Relaxed point defects in Sr2ZnS3 (Pnma)

Each is one defect in a periodic cell, named by the atoms that it adds and removes. Nearby atoms may have rearranged, and its site needn't be the most stable one. Unless it was free, the lattice is the bulk crystal's, which may come from another functional.

La in place of one Sr atom (LaS48Sr31Zn16, charge +1), loosely relaxed in r2SCAN:
96
Lattice="8.4805 -8.1443 0 8.4805 8.1443 0 0 0 16.4377" pbc="T T T"
Sr 6.379 -5.101 0.654
Sr 6.433 -1.015 0.681
Sr 14.86 -1.014 0.654
Sr 6.435 3.046 0.682
S 9.551 -5.142 1.223
S 1.065 -0.962 1.218
S 9.554 -1.026 1.182
S 9.549 3.064 1.182
S 12.775 -3.059 1.649
S 4.299 1.014 1.647
S 12.767 1.015 1.646
S 4.289 -3.051 1.652
Zn 3.181 -1.022 2.192
Zn 11.627 -1.016 2.207
Zn 11.624 3.047 2.203
Zn 3.192 3.057 2.187
La 9.18 -7.117 3.501
Sr 9.17 -3.029 3.527
Sr 9.155 1.02 3.534
Sr 9.169 5.065 3.527
S 6.988 -5.135 3.702
S 6.939 -1.034 3.715
S 15.476 -0.968 3.702
S 6.937 3.07 3.717
S 11.155 -5.135 4.487
S 2.668 -0.968 4.491
S 11.185 -1.023 4.506
S 11.19 3.06 4.504
Sr 4.924 -3.056 4.693
Sr 13.407 -3.044 4.691
Sr 4.956 1.016 4.698
Sr 13.39 1.015 4.701
Zn 7.407 -5.082 6.024
Zn 7.391 -1.019 6.017
Zn 15.89 -1.02 6.026
Zn 7.398 3.056 6.016
S 8.591 -7.124 6.5
S 8.536 -3.057 6.566
S 8.528 1.015 6.577
S 8.537 5.093 6.566
S 5.33 -5.098 7.021
S 5.3 -1.028 7.021
S 13.812 -1.01 7.021
S 5.306 3.065 7.019
Sr 10.649 -1.027 7.538
Sr 10.649 3.057 7.537
Sr 10.674 -5.075 7.552
Sr 2.192 -1.038 7.554
Sr 6.297 -3.052 8.916
Sr 6.294 1.015 8.911
Sr 14.756 1.015 8.936
Sr 6.296 5.095 8.917
S 11.66 -3.046 9.404
S 3.174 1.015 9.403
S 11.652 1.015 9.395
S 11.66 5.076 9.405
S 8.424 -5.099 9.833
S 8.427 -1.021 9.846
S 8.424 3.055 9.844
S 8.427 7.131 9.835
Zn 9.57 -3.06 10.414
Zn 1.087 1.015 10.417
Zn 9.566 1.016 10.418
Zn 9.57 5.087 10.414
Sr 3.563 -1.024 11.75
Sr 12.035 -1.025 11.751
Sr 3.561 3.055 11.75
Sr 12.033 3.055 11.752
S 5.78 -3.059 11.943
S 5.773 1.017 11.944
S 14.248 1.016 11.947
S 5.78 5.088 11.944
S 10.01 -3.062 12.712
S 1.536 1.015 12.711
S 10.021 1.014 12.711
S 10.012 5.095 12.712
Sr 7.797 -5.097 12.898
Sr 7.8 -1.017 12.901
Sr 7.803 3.049 12.901
Sr 7.795 7.128 12.895
Zn 5.328 -3.058 14.235
Zn 5.333 1.015 14.238
Zn 13.804 1.013 14.241
Zn 5.329 5.091 14.236
S 4.185 -1.021 14.814
S 12.655 -1.023 14.812
S 4.19 3.055 14.811
S 12.66 3.057 14.808
S 7.414 -3.067 15.26
S 7.417 1.016 15.254
S 15.892 1.014 15.255
S 7.416 5.098 15.259
Sr 10.529 -3.07 15.739
Sr 2.069 1.024 15.705
Sr 10.527 1.025 15.736
Sr 10.529 5.097 15.74

La in place of one Sr atom (LaS48Sr31Zn16, charge -1), relaxed in r2SCAN:
96
Lattice="8.4805 -8.1443 0 8.4805 8.1443 0 0 0 16.4377" pbc="T T T"
Sr 6.371 -5.092 0.688
Sr 6.423 -1.011 0.707
Sr 14.849 -1.011 0.686
Sr 6.423 3.058 0.71
S 9.552 -5.139 1.233
S 1.073 -0.959 1.242
S 9.552 -1.023 1.197
S 9.556 3.074 1.195
S 4.314 1.023 1.63
S 12.761 1.022 1.649
S 12.754 -3.061 1.653
S 4.279 -3.04 1.651
Zn 3.217 -0.992 2.193
Zn 11.655 -1.008 2.203
Zn 3.209 3.038 2.198
Zn 11.658 3.057 2.206
Sr 9.172 -3.052 3.548
Sr 9.16 1.029 3.545
La 9.153 -7.115 3.552
Sr 9.174 5.094 3.552
S 6.965 -5.104 3.71
S 6.953 -1.022 3.722
S 15.446 -0.99 3.712
S 6.952 3.076 3.724
S 11.18 -5.121 4.495
S 2.7 -0.972 4.487
S 11.189 -1.012 4.503
S 11.186 3.062 4.504
Sr 4.913 -3.051 4.669
Sr 13.394 -3.048 4.664
Sr 4.935 1.027 4.671
Sr 13.395 1.029 4.67
Zn 7.433 -5.07 6.02
Zn 7.415 -1.012 6.017
Zn 7.414 3.059 6.018
Zn 7.437 7.109 6.02
S 8.573 -7.122 6.514
S 8.539 -3.049 6.574
S 8.528 1.021 6.584
S 8.539 5.088 6.576
S 5.338 -5.095 7.015
S 5.311 -1.02 7.023
S 13.819 -1.007 7.011
S 5.308 3.07 7.02
Sr 10.663 -5.077 7.52
Sr 2.183 -1.029 7.519
Sr 10.648 -1.02 7.512
Sr 10.651 3.061 7.513
Sr 6.311 -3.056 8.888
Sr 6.308 1.03 8.885
Sr 14.776 1.028 8.905
Sr 6.311 5.089 8.89
S 11.656 -3.045 9.405
S 3.172 1.02 9.402
S 11.656 1.018 9.395
S 11.659 5.089 9.405
S 8.44 -5.095 9.845
S 8.432 7.134 9.844
S 8.431 -1.017 9.855
S 8.436 3.057 9.861
Zn 9.569 -3.053 10.421
Zn 1.088 1.015 10.424
Zn 9.57 1.017 10.421
Zn 9.57 5.093 10.418
Sr 3.57 -1.017 11.749
Sr 12.042 -1.017 11.749
Sr 3.573 3.056 11.747
Sr 12.045 3.06 11.747
S 5.789 -3.051 11.939
S 5.785 1.019 11.938
S 14.258 1.018 11.939
S 5.787 5.096 11.938
S 10.021 -3.06 12.72
S 1.545 1.023 12.721
S 10.027 1.021 12.717
S 10.019 5.097 12.718
Sr 7.801 -5.093 12.909
Sr 7.808 -1.013 12.915
Sr 7.807 3.055 12.916
Sr 7.805 7.133 12.911
Zn 5.327 -3.055 14.238
Zn 5.333 1.022 14.239
Zn 13.805 1.016 14.24
Zn 5.33 5.095 14.238
S 4.196 -1.017 14.797
S 12.661 -1.018 14.794
S 4.195 3.062 14.795
S 12.667 3.058 14.796
S 7.416 -3.06 15.259
S 7.417 1.023 15.255
S 15.893 1.022 15.254
S 7.418 5.104 15.26
Sr 2.085 1.026 15.748
Sr 10.544 -3.061 15.781
Sr 10.542 1.024 15.77
Sr 10.546 5.11 15.777

La in place of one Sr atom (LaS48Sr31Zn16, atomic moments summing to 0.3 μB), loosely relaxed in r2SCAN:
96
Lattice="8.4805 -8.1443 0 8.4805 8.1443 0 0 0 16.4377" pbc="T T T"
Sr 6.373 -5.092 0.669
Sr 6.425 -1.02 0.693
Sr 14.852 -1.018 0.67
Sr 6.427 3.056 0.695
S 9.551 -5.141 1.225
S 1.065 -0.963 1.221
S 9.549 -1.025 1.187
S 9.548 3.067 1.184
S 12.759 -3.06 1.646
S 4.279 -3.045 1.649
S 4.307 1.015 1.633
S 12.761 1.021 1.642
Zn 3.193 -1.007 2.19
Zn 11.639 -1.011 2.199
Zn 3.202 3.042 2.19
Zn 11.637 3.054 2.199
La 9.159 -7.123 3.53
Sr 9.166 -3.047 3.533
Sr 9.156 1.025 3.535
Sr 9.164 5.083 3.533
S 6.965 -5.114 3.699
S 6.945 -1.025 3.718
S 15.449 -0.988 3.706
S 6.943 3.068 3.719
S 11.172 -5.124 4.488
S 2.69 -0.98 4.489
S 11.182 -1.019 4.498
S 11.184 3.064 4.499
Sr 4.917 -3.055 4.674
Sr 13.397 -3.05 4.67
Sr 4.937 1.023 4.679
Sr 13.389 1.023 4.68
Zn 7.411 -5.076 6.015
Zn 7.4 -1.017 6.016
Zn 7.401 3.062 6.015
Zn 7.42 7.117 6.021
S 8.573 -7.122 6.51
S 8.537 -3.057 6.569
S 8.519 1.02 6.576
S 8.542 5.094 6.571
S 5.329 -5.095 7.018
S 5.301 -1.023 7.016
S 13.812 -1.011 7.011
S 5.305 3.066 7.019
Sr 10.668 -5.087 7.53
Sr 2.187 -1.022 7.532
Sr 10.647 -1.015 7.519
Sr 10.649 3.048 7.518
Sr 6.298 -3.049 8.895
Sr 6.295 1.019 8.892
Sr 14.759 1.015 8.913
Sr 6.298 5.096 8.897
S 11.651 -3.048 9.399
S 3.171 1.018 9.401
S 11.65 1.018 9.394
S 11.651 5.081 9.401
S 8.424 -5.097 9.835
S 8.425 -1.02 9.849
S 8.425 3.055 9.845
S 8.427 7.131 9.837
Zn 9.564 -3.059 10.417
Zn 1.085 1.015 10.414
Zn 9.564 1.016 10.417
Zn 9.565 5.088 10.418
Sr 3.564 -1.018 11.745
Sr 12.035 -1.02 11.746
Sr 3.563 3.053 11.745
Sr 12.034 3.053 11.749
S 5.778 -3.057 11.938
S 5.779 1.018 11.937
S 14.252 1.017 11.937
S 5.778 5.09 11.939
S 10.015 -3.061 12.715
S 1.535 1.017 12.71
S 10.017 1.015 12.712
S 10.016 5.096 12.715
Sr 7.796 -5.094 12.901
Sr 7.8 -1.019 12.905
Sr 7.802 3.053 12.904
Sr 7.795 7.128 12.899
Zn 5.325 -3.058 14.235
Zn 5.329 1.016 14.235
Zn 13.799 1.013 14.234
Zn 5.325 5.091 14.235
S 4.184 -1.02 14.802
S 12.654 -1.022 14.801
S 4.188 3.056 14.801
S 12.659 3.056 14.8
S 7.412 -3.066 15.255
S 7.411 1.018 15.251
S 15.884 1.017 15.251
S 7.413 5.1 15.254
Sr 2.069 1.024 15.726
Sr 10.532 -3.067 15.761
Sr 10.529 1.023 15.753
Sr 10.533 5.102 15.76

La in place of one Sr atom (LaS48Sr31Zn16, charge +1), relaxed in HSE06:
96
Lattice="8.4805 -8.1443 0 8.4805 8.1443 0 0 0 16.4377" pbc="T T T"
Sr 6.377 -5.098 0.638
Sr 14.862 -1.014 0.637
Sr 6.432 -1.016 0.662
Sr 6.437 3.046 0.661
S 9.545 -5.159 1.242
S 1.064 -0.954 1.239
S 9.547 -1.034 1.191
S 9.543 3.061 1.19
S 4.312 1.015 1.646
S 4.289 -3.058 1.66
S 12.782 -3.067 1.656
S 12.772 1.005 1.654
Zn 3.189 -1.024 2.217
Zn 11.625 -1.033 2.231
Zn 3.192 3.049 2.216
Zn 11.62 3.028 2.23
La 9.172 -7.132 3.502
Sr 9.155 -3.04 3.532
Sr 9.143 1.007 3.536
Sr 9.157 5.054 3.531
S 6.991 -5.16 3.685
S 6.922 -1.046 3.694
S 15.476 -0.968 3.685
S 6.923 3.057 3.694
S 11.127 -5.158 4.506
S 2.642 -0.968 4.506
S 11.176 -1.038 4.526
S 11.177 3.049 4.527
Sr 4.911 -3.067 4.691
Sr 13.396 -3.059 4.692
Sr 4.938 1.008 4.694
Sr 13.381 1.007 4.7
Zn 7.414 -5.096 6.003
Zn 7.387 -1.04 5.991
Zn 7.392 3.038 5.99
Zn 7.408 7.106 6.004
S 8.605 -7.136 6.475
S 8.547 -3.065 6.563
S 8.529 1.004 6.57
S 8.543 5.081 6.561
S 5.331 -5.101 7.011
S 5.293 -1.031 7.011
S 13.807 -1.013 7.013
S 5.297 3.059 7.011
Sr 10.674 -5.083 7.568
Sr 2.193 -1.031 7.568
Sr 10.649 -1.023 7.556
Sr 10.649 3.053 7.557
Sr 6.296 -3.05 8.899
Sr 6.293 1.015 8.891
Sr 14.757 1.016 8.917
Sr 6.296 5.091 8.898
S 11.659 -3.047 9.408
S 3.178 1.018 9.408
S 11.655 1.018 9.401
S 11.659 5.084 9.407
S 8.422 -5.087 9.832
S 8.422 -1.01 9.845
S 8.42 3.065 9.844
S 8.425 7.143 9.832
Zn 9.568 -3.04 10.441
Zn 1.089 1.035 10.443
Zn 9.567 1.034 10.443
Zn 9.569 5.106 10.441
Sr 3.575 -1.014 11.757
Sr 12.047 -1.015 11.757
Sr 3.573 3.064 11.757
Sr 12.046 3.064 11.757
S 5.792 -3.048 11.922
S 5.787 1.027 11.921
S 14.263 1.026 11.921
S 5.793 5.098 11.921
S 10.024 -3.051 12.735
S 1.55 1.025 12.733
S 10.032 1.025 12.733
S 10.026 5.104 12.735
Sr 7.809 -5.087 12.891
Sr 7.812 -1.009 12.895
Sr 7.814 3.059 12.895
Sr 7.808 7.136 12.889
Zn 5.328 -3.039 14.209
Zn 5.333 1.034 14.212
Zn 13.803 1.031 14.21
Zn 5.329 5.108 14.209
S 4.181 -1.009 14.816
S 12.654 -1.013 14.811
S 4.184 3.066 14.814
S 12.657 3.067 14.81
S 7.419 1.017 15.248
S 15.892 1.019 15.25
S 7.417 -3.064 15.256
S 7.418 5.1 15.254
Sr 2.071 1.022 15.723
Sr 10.527 -3.068 15.757
Sr 10.527 1.02 15.754
Sr 10.527 5.099 15.759

La in place of one Sr atom (LaS48Sr31Zn16, atomic moments summing to 0.3 μB), relaxed in HSE06:
96
Lattice="8.4805 -8.1443 0 8.4805 8.1443 0 0 0 16.4377" pbc="T T T"
Sr 6.379 -5.094 0.661
Sr 6.43 -1.023 0.68
Sr 14.864 -1.015 0.66
Sr 6.433 3.056 0.68
S 9.54 -5.153 1.248
S 9.547 -1.034 1.194
S 9.546 3.061 1.193
S 1.068 -0.956 1.25
S 12.767 -3.066 1.645
S 4.279 -3.047 1.65
S 4.325 1.026 1.625
S 12.765 1.01 1.644
Zn 3.205 -0.996 2.224
Zn 11.633 -1.03 2.236
Zn 3.191 3.04 2.223
Zn 11.631 3.037 2.236
La 9.139 -7.131 3.534
Sr 9.146 -3.071 3.545
Sr 9.142 1.009 3.541
Sr 9.153 5.086 3.544
S 6.953 -5.131 3.679
S 6.928 -1.037 3.691
S 15.435 -0.997 3.678
S 6.929 3.052 3.69
S 11.151 -5.142 4.509
S 2.671 -0.979 4.508
S 11.167 -1.035 4.526
S 11.167 3.045 4.527
Sr 4.899 -3.065 4.662
Sr 13.383 -3.064 4.664
Sr 4.914 1.01 4.666
Sr 13.384 1.009 4.669
Zn 7.419 -5.078 5.981
Zn 7.394 -1.035 5.979
Zn 7.396 3.041 5.978
Zn 7.405 7.098 5.983
S 8.578 -7.133 6.481
S 8.548 -3.057 6.572
S 8.526 1.008 6.574
S 8.541 5.082 6.569
S 5.334 -5.098 7.007
S 5.298 -1.029 7.008
S 13.804 -1.014 7.009
S 5.302 3.058 7.012
Sr 10.669 -5.088 7.54
Sr 2.186 -1.024 7.539
Sr 10.651 -1.015 7.535
Sr 10.652 3.047 7.533
Sr 6.299 -3.049 8.879
Sr 6.296 1.014 8.873
Sr 14.763 1.015 8.893
Sr 6.298 5.092 8.879
S 11.654 -3.049 9.402
S 3.175 1.019 9.4
S 11.655 1.019 9.398
S 11.655 5.086 9.401
S 8.421 -5.087 9.837
S 8.421 3.066 9.849
S 8.425 7.143 9.837
S 8.423 -1.01 9.851
Zn 9.567 -3.041 10.442
Zn 1.09 1.035 10.442
Zn 9.568 1.034 10.44
Zn 9.568 5.108 10.442
Sr 3.574 -1.009 11.748
Sr 12.047 -1.012 11.749
Sr 3.571 3.062 11.749
Sr 12.045 3.063 11.75
S 5.79 -3.047 11.917
S 5.79 1.029 11.916
S 14.265 1.028 11.913
S 5.791 5.099 11.917
S 10.028 -3.05 12.736
S 1.55 1.026 12.735
S 10.031 1.026 12.732
S 10.029 5.106 12.736
Sr 7.808 -5.085 12.899
Sr 7.811 -1.011 12.903
Sr 7.814 3.062 12.902
Sr 7.807 7.137 12.897
Zn 5.327 -3.04 14.21
Zn 5.332 1.034 14.21
Zn 13.801 1.03 14.206
Zn 5.328 5.109 14.209
S 4.181 -1.01 14.803
S 12.651 -1.012 14.801
S 4.184 3.066 14.801
S 12.656 3.065 14.799
S 7.417 1.018 15.247
S 15.889 1.019 15.244
S 7.416 -3.063 15.252
S 7.417 5.101 15.25
Sr 10.526 -3.073 15.782
Sr 2.065 1.024 15.756
Sr 10.529 1.02 15.772
Sr 10.528 5.104 15.786

La in place of one Sr atom (LaS48Sr31Zn16, charge -1), relaxed in HSE06:
96
Lattice="8.4805 -8.1443 0 8.4805 8.1443 0 0 0 16.4377" pbc="T T T"
Sr 6.38 -5.097 0.685
Sr 6.427 -1.017 0.702
Sr 14.864 -1.006 0.681
Sr 6.431 3.056 0.703
S 9.557 -1.03 1.208
S 9.559 3.064 1.206
S 9.548 -5.152 1.263
S 1.076 -0.954 1.27
S 12.768 -3.057 1.644
S 4.326 1.037 1.624
S 12.766 1.019 1.645
S 4.281 -3.038 1.65
Zn 3.228 -0.977 2.233
Zn 11.658 -1.017 2.245
Zn 3.208 3.047 2.232
Zn 11.658 3.05 2.247
La 9.127 -7.13 3.562
Sr 9.15 -3.078 3.562
Sr 9.144 1.01 3.553
Sr 9.158 5.101 3.562
S 6.947 -5.117 3.681
S 6.937 -1.032 3.693
S 15.422 -1.007 3.678
S 6.94 3.053 3.694
S 11.168 -5.138 4.514
S 2.69 -0.976 4.513
S 11.169 -1.026 4.532
S 11.167 3.043 4.534
Sr 4.895 -3.063 4.649
Sr 13.377 -3.066 4.65
Sr 13.392 1.015 4.649
Sr 4.912 1.014 4.651
Zn 7.445 -5.061 5.974
Zn 7.414 -1.016 5.975
Zn 7.413 3.047 5.977
Zn 7.422 7.101 5.974
S 8.573 -7.127 6.493
S 8.547 -3.04 6.579
S 8.536 1.018 6.585
S 8.539 5.086 6.576
S 5.348 -5.096 7.003
S 5.312 -1.025 7.011
S 13.815 -1.013 7.009
S 5.311 3.055 7.012
Sr 10.663 -5.08 7.524
Sr 2.18 -1.03 7.522
Sr 10.654 -1.021 7.523
Sr 10.656 3.059 7.52
Sr 6.308 -3.057 8.865
Sr 6.306 1.023 8.861
Sr 14.776 1.025 8.876
Sr 6.308 5.084 8.865
S 11.659 -3.05 9.407
S 3.175 1.019 9.401
S 11.658 1.021 9.399
S 11.659 5.088 9.405
S 8.426 7.145 9.849
S 8.431 -5.085 9.851
S 8.424 -1.008 9.863
S 8.431 3.066 9.863
Zn 9.573 -3.036 10.447
Zn 9.574 1.035 10.447
Zn 9.574 5.112 10.446
Zn 1.095 1.036 10.45
Sr 3.58 -1.011 11.747
Sr 12.053 -1.014 11.748
Sr 3.581 3.064 11.746
Sr 12.056 3.067 11.747
S 5.801 -3.045 11.917
S 5.796 1.028 11.917
S 14.27 1.026 11.914
S 5.801 5.103 11.917
S 10.033 -3.051 12.743
S 1.561 1.029 12.744
S 10.041 1.029 12.74
S 10.035 5.105 12.744
Sr 7.813 -5.088 12.913
Sr 7.819 -1.008 12.918
Sr 7.819 3.062 12.917
Sr 7.816 7.141 12.913
Zn 5.331 -3.037 14.212
Zn 5.337 1.039 14.216
Zn 13.807 1.033 14.21
Zn 5.333 5.111 14.213
S 4.189 -1.007 14.795
S 12.658 -1.01 14.794
S 4.187 3.069 14.795
S 12.66 3.067 14.794
S 15.893 1.021 15.247
S 7.418 -3.062 15.255
S 7.421 1.021 15.252
S 7.42 5.102 15.255
Sr 10.535 -3.072 15.813
Sr 2.073 1.019 15.787
Sr 10.54 1.018 15.798
Sr 10.539 5.116 15.817

P in place of one S atom (PS47Sr32Zn16, charge -1), relaxed in r2SCAN:
96
Lattice="8.4805 -8.1443 0 8.4805 8.1443 0 0 0 16.4377" pbc="T T T"
Sr 6.43 -5.102 0.701
Sr 6.422 -1.015 0.701
Sr 14.91 -1.012 0.703
Sr 6.422 3.046 0.701
S 9.553 -5.088 1.179
S 1.071 -1.017 1.18
S 9.55 -1.015 1.177
S 9.549 3.053 1.176
S 4.3 -3.057 1.613
S 12.78 -3.05 1.613
S 4.292 1.017 1.625
S 12.77 1.02 1.625
Zn 11.635 -5.083 2.197
Zn 3.153 -1.021 2.198
Zn 11.638 -1.018 2.196
Zn 11.638 3.061 2.196
Sr 9.16 -3.056 3.543
Sr 9.167 1.02 3.53
Sr 9.16 5.091 3.541
Sr 9.148 -7.124 3.599
S 6.928 -5.06 3.687
S 6.948 -1.006 3.72
S 15.41 -1.05 3.688
S 6.945 3.047 3.719
S 11.208 -5.069 4.479
S 2.725 -1.039 4.48
S 11.187 -1.007 4.483
S 11.189 3.047 4.485
Sr 4.941 -3.062 4.695
Sr 13.418 -3.043 4.695
Sr 4.914 1.019 4.691
Sr 13.441 1.017 4.692
Zn 7.422 -5.195 6.027
Zn 7.4 -1.013 6.024
Zn 15.907 -0.915 6.028
Zn 7.397 3.053 6.024
P 8.578 -7.128 6.634
S 8.51 -3.044 6.572
S 8.548 1.018 6.587
S 8.514 5.076 6.571
S 5.272 -5.055 7.021
S 13.755 -1.054 7.018
S 5.311 -1.005 7.035
S 5.311 3.043 7.038
Sr 10.624 -5.102 7.514
Sr 2.145 -1.011 7.516
Sr 10.668 -1.046 7.514
Sr 10.668 3.073 7.518
Sr 14.823 1.016 8.832
Sr 6.303 -3.053 8.89
Sr 6.293 1.016 8.912
Sr 6.303 5.096 8.892
S 11.65 -3.063 9.412
S 3.177 1.015 9.429
S 11.638 1.014 9.399
S 11.648 5.092 9.412
S 8.417 -5.072 9.897
S 8.42 -1.016 9.866
S 8.417 3.048 9.865
S 8.42 7.109 9.898
Zn 9.567 -3.054 10.421
Zn 1.079 1.015 10.411
Zn 9.564 1.015 10.422
Zn 9.564 5.081 10.419
Sr 3.552 -1.024 11.745
Sr 12.047 -1.023 11.737
Sr 3.551 3.052 11.745
Sr 12.045 3.053 11.737
S 5.781 -3.051 11.941
S 5.776 1.015 11.944
S 14.257 1.015 11.934
S 5.78 5.079 11.943
S 10.018 -3.048 12.726
S 1.539 1.013 12.727
S 10.024 1.014 12.724
S 10.017 5.079 12.725
Sr 7.799 -5.097 12.909
Sr 7.799 -1.016 12.91
Sr 7.8 3.046 12.91
Sr 7.797 7.125 12.908
Zn 5.323 -3.057 14.235
Zn 5.326 1.013 14.238
Zn 13.813 1.016 14.231
Zn 5.322 5.086 14.236
S 4.184 -1.018 14.802
S 12.669 -1.017 14.797
S 4.186 3.049 14.8
S 12.669 3.051 14.797
S 7.405 -3.055 15.257
S 7.41 1.016 15.259
S 15.893 1.013 15.256
S 7.404 5.085 15.256
Sr 10.547 1.021 15.75
Sr 10.544 -3.054 15.752
Sr 2.054 1.021 15.754
Sr 10.543 5.089 15.752

P in place of one S atom (PS47Sr32Zn16, charge +1), relaxed in r2SCAN:
96
Lattice="8.4805 -8.1443 0 8.4805 8.1443 0 0 0 16.4377" pbc="T T T"
Sr 6.409 -5.074 0.722
Sr 6.417 -0.998 0.708
Sr 14.934 -1.009 0.748
Sr 6.442 3.066 0.699
S 9.569 -5.066 1.154
S 1.063 -0.988 1.19
S 9.555 -1.003 1.182
S 9.55 3.076 1.184
S 4.286 -3.03 1.631
S 12.809 -3.02 1.627
S 4.288 1.034 1.608
S 12.788 1.031 1.644
Zn 11.662 -5.05 2.162
Zn 3.156 -0.999 2.204
Zn 11.637 -0.994 2.195
Zn 11.629 3.076 2.202
Sr 9.21 -7.055 3.46
Sr 9.165 -3.021 3.535
Sr 9.167 1.044 3.522
Sr 9.172 5.142 3.576
S 6.957 -5.066 3.719
S 6.946 -0.993 3.712
S 6.962 3.098 3.717
S 15.525 -0.896 3.911
S 11.219 -5.049 4.45
S 2.698 -0.952 4.502
S 11.191 -0.994 4.486
S 11.171 3.085 4.49
Sr 4.919 -3.04 4.671
Sr 13.45 -3.008 4.666
Sr 4.949 1.039 4.657
Sr 13.395 1.049 4.692
Zn 7.393 -5.086 6.013
Zn 7.401 -1.01 6.01
Zn 7.427 3.08 6.01
Zn 15.87 -0.916 6.269
S 8.518 -3.023 6.592
S 8.53 1.03 6.572
S 8.54 5.096 6.626
P 8.536 -6.935 6.97
S 5.312 -1.034 7.018
S 13.726 3.033 7.009
S 5.341 3.053 7.017
S 13.696 -1.133 7.053
Sr 10.873 -5.063 7.411
Sr 2.259 -1.077 7.522
Sr 10.616 -1.021 7.474
Sr 10.645 3.042 7.531
Sr 6.267 -3.102 8.838
S 8.398 -5.858 8.908
Sr 14.411 0.862 8.949
Sr 6.267 1.012 8.896
Sr 6.336 5.028 8.93
S 11.603 -3.072 9.403
S 3.247 0.969 9.393
S 11.686 5.034 9.431
S 11.548 0.968 9.453
S 8.333 -0.982 9.852
S 8.403 3.021 9.885
S 8.41 6.965 9.858
Zn 1.109 0.795 10.288
Zn 9.583 5.024 10.427
Zn 9.718 -2.633 10.489
Zn 9.491 1.028 10.483
Sr 3.587 -1.045 11.742
Sr 3.549 3.032 11.722
Sr 12.032 3.05 11.784
S 5.843 -3.115 11.92
Sr 12.109 -0.979 11.862
S 5.757 5.086 11.944
S 5.776 1.02 11.952
S 14.289 1.045 11.965
S 1.462 1.059 12.578
S 9.96 -3.089 12.677
S 10.033 5.073 12.736
S 10.009 0.985 12.754
Sr 7.793 3.054 12.935
Sr 7.813 7.103 12.893
Sr 7.754 -1.009 12.955
Sr 7.767 -5.107 13.071
Zn 5.329 -3.054 14.232
Zn 5.323 1.034 14.242
Zn 5.326 5.083 14.245
Zn 13.816 1.017 14.278
S 4.184 -1.019 14.773
S 12.679 -1.005 14.828
S 4.156 3.063 14.783
S 12.688 3.06 14.815
S 7.423 -7.131 15.288
S 7.407 -3.042 15.278
S 7.399 1.029 15.268
S 7.401 5.11 15.26
Sr 2.069 1.021 15.723
Sr 10.558 -3.017 15.763
Sr 10.535 1.04 15.77
Sr 10.538 5.102 15.759

P in place of one S atom (PS47Sr32Zn16, charge +3), relaxed in r2SCAN:
96
Lattice="8.4805 -8.1443 0 8.4805 8.1443 0 0 0 16.4377" pbc="T T T"
Sr 6.4 -5.099 0.679
Sr 6.402 -1.01 0.687
Sr 14.88 -1.018 0.678
Sr 6.401 3.035 0.687
S 9.515 -5.084 1.182
S 9.512 -1.016 1.185
S 9.513 3.048 1.187
S 9.516 7.123 1.179
S 4.266 -3.063 1.624
S 12.749 -3.063 1.622
S 4.238 1.01 1.624
S 12.742 1.006 1.645
Zn 11.59 -5.082 2.182
Zn 3.11 -1.037 2.184
Zn 11.599 -1.031 2.199
Zn 11.6 3.044 2.2
Sr 9.106 -7.124 3.493
Sr 9.101 -3.041 3.487
Sr 9.158 1.014 3.468
Sr 9.108 5.084 3.481
S 6.887 -5.083 3.696
S 15.37 -1.024 3.694
S 6.872 -0.982 3.759
S 6.88 3.026 3.762
S 11.128 -5.052 4.496
S 2.651 -1.05 4.5
S 11.128 -1.028 4.502
S 11.125 3.065 4.501
Sr 4.861 -3.068 4.595
Sr 13.34 -3.039 4.596
Sr 4.797 1.025 4.584
Sr 13.335 1.018 4.662
Zn 7.498 -0.904 5.944
Zn 7.52 2.946 5.942
Zn 7.268 -5.047 5.965
Zn 15.749 -1.058 5.964
S 8.38 -7.127 6.542
S 8.378 -2.977 6.621
S 8.623 1.017 6.63
S 8.385 5.016 6.616
S 5.245 -4.98 7.049
S 13.724 -1.126 7.047
S 5.264 -0.722 7.161
S 5.264 2.776 7.161
Sr 10.392 -5.052 7.379
Sr 1.92 -1.049 7.385
Sr 10.723 -1.066 7.567
Sr 10.728 3.098 7.57
P 4.219 1.031 7.89
Sr 14.686 1.02 8.823
Sr 6.299 -3.008 8.993
Sr 6.301 5.056 8.993
Sr 6.827 1.018 9.125
S 11.683 -3.267 9.363
S 3.198 -2.842 9.369
S 11.736 1.015 9.408
S 8.435 -5.116 9.788
S 8.436 7.153 9.786
S 8.606 -1.074 9.922
S 8.605 3.111 9.918
Zn 9.66 -3.138 10.475
Zn 9.734 1.016 10.505
Zn 9.653 5.17 10.477
Zn 9.013 -7.127 10.678
Sr 12.099 -1.026 11.788
Sr 12.097 3.053 11.791
Sr 3.619 -1.075 11.869
S 5.74 1.017 11.893
S 14.377 1.016 11.922
Sr 3.616 3.106 11.863
S 5.826 -3.065 11.966
S 5.824 5.093 11.964
S 1.622 1.014 12.622
S 10.057 -3.069 12.751
S 10.088 1.012 12.766
S 10.061 5.102 12.75
Sr 7.844 -1.015 12.95
Sr 7.847 3.049 12.948
Sr 7.818 -5.05 13.016
Sr 7.817 7.078 13.012
Zn 5.338 1.021 14.235
Zn 13.86 1.022 14.23
Zn 5.348 -3.044 14.278
Zn 5.344 5.089 14.275
S 4.198 -1.007 14.822
S 12.709 -1.005 14.795
S 4.198 3.051 14.816
S 12.711 3.051 14.797
S 7.412 1.016 15.236
S 7.466 -7.131 15.252
S 7.428 -3.038 15.278
S 7.424 5.07 15.277
Sr 10.552 -3.044 15.773
Sr 2.059 1.023 15.778
Sr 10.572 1.018 15.775
Sr 10.552 5.08 15.774
